Relaxed structures: F-43m CuBr(110) on Cmcm Sr3Sn2O7(100)

3 cells of CuBr(110) on 2 of Sr3Sn2O7(100), with [001] along [001]; the film is strained by +1.5% and −2.9% in the plane and +0.5% along its normal. The learned potential PET-MAD placed the film on the substrate, for up to three pairs of terminations. DFT then relaxed up to 6 Å on each side of the interface, with the rest of the substrate held and the rest of the film rigid, and the same atoms of each slab alone.

The interface (36 Br, 36 Cu, 56 O, 16 Sn and 24 Sr atoms), relaxed in r2SCAN+rVV10:
168
Lattice="5.7091 0 0 0 11.5818 0 0 0 56" pbc="T T F"
O 1.438 1.78 6.628
O 4.27 4.007 6.628
O 1.438 7.571 6.628
O 4.27 9.798 6.628
Sr 4.271 1.554 6.848
Sr 1.43 4.234 6.849
Sr 4.271 7.345 6.848
Sr 1.43 10.025 6.849
O 5.701 0.005 8.372
O 2.845 5.782 8.385
O 5.701 5.796 8.372
O 2.845 11.572 8.385
Sn 1.426 1.437 8.626
Sn 4.282 4.35 8.627
Sn 1.426 7.228 8.626
Sn 4.282 10.141 8.627
O 0.005 2.9 8.936
O 2.86 2.887 8.944
O 0.005 8.69 8.936
O 2.86 8.678 8.944
O 1.421 1.052 10.646
O 4.282 4.738 10.645
O 1.421 6.843 10.646
O 4.282 10.529 10.645
Sr 4.281 1.466 10.656
Sr 1.431 4.325 10.655
Sr 4.281 7.257 10.656
Sr 1.431 10.116 10.655
O 0 2.896 12.366
O 2.854 2.896 12.366
O 0 8.686 12.366
O 2.854 8.686 12.366
Sn 1.427 1.442 12.662
Sn 4.282 4.349 12.662
Sn 1.427 7.233 12.662
Sn 4.282 10.14 12.662
O 0 0 12.904
O 2.854 0 12.904
O 0 5.791 12.904
O 2.854 5.791 12.904
Sr 4.282 1.51 14.477
Sr 1.427 4.281 14.477
Sr 4.282 7.301 14.477
Sr 1.427 10.072 14.477
O 1.427 1.758 14.688
O 4.282 4.033 14.688
O 1.427 7.549 14.688
O 4.282 9.824 14.688
O 4.282 1.137 16.86
O 1.427 4.654 16.86
O 4.282 6.928 16.86
O 1.427 10.445 16.86
Sr 1.427 1.386 17.072
Sr 4.282 4.405 17.072
Sr 1.427 7.177 17.072
Sr 4.282 10.196 17.072
O 0 2.896 18.645
O 2.854 2.896 18.645
O 0 8.686 18.645
O 2.854 8.686 18.645
Sn 4.282 1.453 18.887
Sn 1.427 4.338 18.887
Sn 4.282 7.244 18.887
Sn 1.427 10.128 18.887
O 0 0 19.182
O 2.854 0 19.182
O 0 5.791 19.182
O 2.854 5.791 19.182
Sr 1.487 1.465 20.868
O 4.16 1.819 20.91
O 1.443 3.988 20.899
Sr 4.331 4.372 20.92
Sr 1.5 7.227 20.896
O 4.163 7.596 20.926
O 1.465 9.738 20.896
Sr 4.303 10.153 20.907
O 0.157 0.173 22.54
O 0.192 5.992 22.624
O 3.046 5.589 22.772
O 2.961 11.402 22.77
Sn 4.256 1.474 22.919
Sn 1.413 4.361 22.917
Sn 1.366 10.113 22.907
O 5.505 3.121 23.049
Sn 4.264 7.272 22.954
O 5.409 8.977 23.033
O 2.651 2.751 23.2
O 2.579 8.493 23.262
Sr 1.243 1.33 24.662
Sr 4.316 4.478 24.791
Sr 4.199 10.267 24.781
O 4.481 1.129 24.858
O 4.497 6.98 24.907
O 1.212 4.682 24.981
Sr 1.27 7.209 24.963
O 1.192 10.42 25.005
Cu 1.698 3.701 26.492
Cu 1.037 10.67 26.876
Br 2.536 1.748 27.467
Br 3.071 5.538 27.544
Br 3.05 9.302 27.482
Cu 4.416 1.776 28.945
Cu 2.7 7.428 28.982
Br 0.063 11.266 29.011
Br 0.105 3.689 29.204
Br 0.238 7.463 29.419
Cu 4.356 5.625 29.622
Cu 4.355 9.27 29.56
Cu 1.289 0.138 31.064
Cu 1.304 3.054 31.135
Br 3.189 1.615 31.2
Cu 1.833 7.447 31.313
Br 2.922 9.583 31.435
Br 2.903 5.318 31.481
Cu 4.475 1.668 33.265
Br 0.245 3.6 33.268
Cu 4.475 5.529 33.265
Br 0.245 7.46 33.268
Cu 4.475 9.389 33.265
Br 0.245 11.321 33.268
Br 3.099 1.669 35.267
Cu 1.621 3.598 35.264
Br 3.099 5.53 35.267
Cu 1.621 7.459 35.264
Br 3.099 9.391 35.267
Cu 1.621 11.319 35.264
Cu 4.475 1.668 37.262
Br 0.245 3.6 37.265
Cu 4.475 5.529 37.262
Br 0.245 7.46 37.265
Cu 4.475 9.389 37.262
Br 0.245 11.321 37.265
Br 3.099 1.669 39.264
Cu 1.621 3.598 39.261
Br 3.099 5.53 39.264
Cu 1.621 7.459 39.261
Br 3.099 9.391 39.264
Cu 1.621 11.319 39.261
Cu 4.475 1.668 41.26
Br 0.245 3.6 41.262
Cu 4.475 5.529 41.26
Br 0.245 7.46 41.262
Cu 4.475 9.389 41.26
Br 0.245 11.321 41.262
Br 3.099 1.669 43.261
Cu 1.621 3.598 43.258
Br 3.099 5.53 43.261
Cu 1.621 7.459 43.258
Br 3.099 9.391 43.261
Cu 1.621 11.319 43.258
Br 0.058 3.608 45.093
Br 0.058 7.468 45.093
Br 0.058 11.329 45.093
Cu 4.342 1.673 45.529
Cu 4.342 5.533 45.529
Cu 4.342 9.394 45.529
Br 2.665 1.698 47.2
Br 2.665 5.559 47.2
Br 2.665 9.419 47.2
Cu 0.988 3.633 47.306
Cu 0.988 7.493 47.306
Cu 0.988 11.354 47.306
Cu 4.951 1.683 48.068
Cu 4.951 5.544 48.068
Cu 4.951 9.405 48.068
Br 5.586 3.615 49.378
Br 5.586 7.475 49.378
Br 5.586 11.336 49.378

The strained slab of F-43m CuBr(110) alone (36 Br and 36 Cu atoms), relaxed in r2SCAN+rVV10:
72
Lattice="5.7091 0 0 0 11.5818 0 0 0 35.84" pbc="T T F"
Br 2.746 1.708 6.802
Br 2.745 5.57 6.805
Br 2.744 9.43 6.805
Cu 2.111 3.638 8.113
Cu 2.114 7.498 8.115
Cu 2.111 11.357 8.114
Cu 3.849 1.728 8.878
Cu 3.853 5.587 8.879
Cu 3.853 9.448 8.878
Br 5.536 3.653 8.985
Br 5.535 7.514 8.983
Br 5.534 11.375 8.983
Cu 1.503 3.625 10.659
Cu 1.502 7.486 10.659
Cu 1.501 11.345 10.658
Br 2.927 1.699 11.094
Br 2.928 5.56 11.093
Br 2.928 9.42 11.093
Cu 4.492 1.69 12.925
Br 0.262 3.622 12.928
Cu 4.492 5.55 12.925
Br 0.262 7.482 12.928
Cu 4.492 9.411 12.925
Br 0.262 11.343 12.928
Br 3.116 1.691 14.926
Cu 1.637 3.62 14.924
Br 3.116 5.552 14.926
Cu 1.637 7.481 14.924
Br 3.116 9.412 14.926
Cu 1.637 11.341 14.924
Cu 4.492 1.69 16.922
Br 0.262 3.622 16.925
Cu 4.492 5.55 16.922
Br 0.262 7.482 16.925
Cu 4.492 9.411 16.922
Br 0.262 11.343 16.925
Br 3.116 1.691 18.923
Cu 1.637 3.62 18.921
Br 3.116 5.552 18.923
Cu 1.637 7.481 18.921
Br 3.116 9.412 18.923
Cu 1.637 11.341 18.921
Cu 4.492 1.69 20.919
Br 0.262 3.622 20.922
Cu 4.492 5.55 20.919
Br 0.262 7.482 20.922
Cu 4.492 9.411 20.919
Br 0.262 11.343 20.922
Br 3.116 1.691 22.921
Cu 1.637 3.62 22.918
Br 3.116 5.552 22.921
Cu 1.637 7.481 22.918
Br 3.116 9.412 22.921
Cu 1.637 11.341 22.918
Br 0.074 3.629 24.752
Br 0.074 7.49 24.752
Br 0.074 11.35 24.752
Cu 4.359 1.694 25.188
Cu 4.359 5.555 25.188
Cu 4.359 9.416 25.188
Br 2.682 1.72 26.86
Br 2.682 5.58 26.86
Br 2.682 9.441 26.86
Cu 1.004 3.654 26.965
Cu 1.004 7.515 26.965
Cu 1.004 11.376 26.965
Cu 4.968 1.705 27.727
Cu 4.968 5.566 27.727
Cu 4.968 9.426 27.727
Br 5.603 3.636 29.038
Br 5.603 7.497 29.038
Br 5.603 11.357 29.038
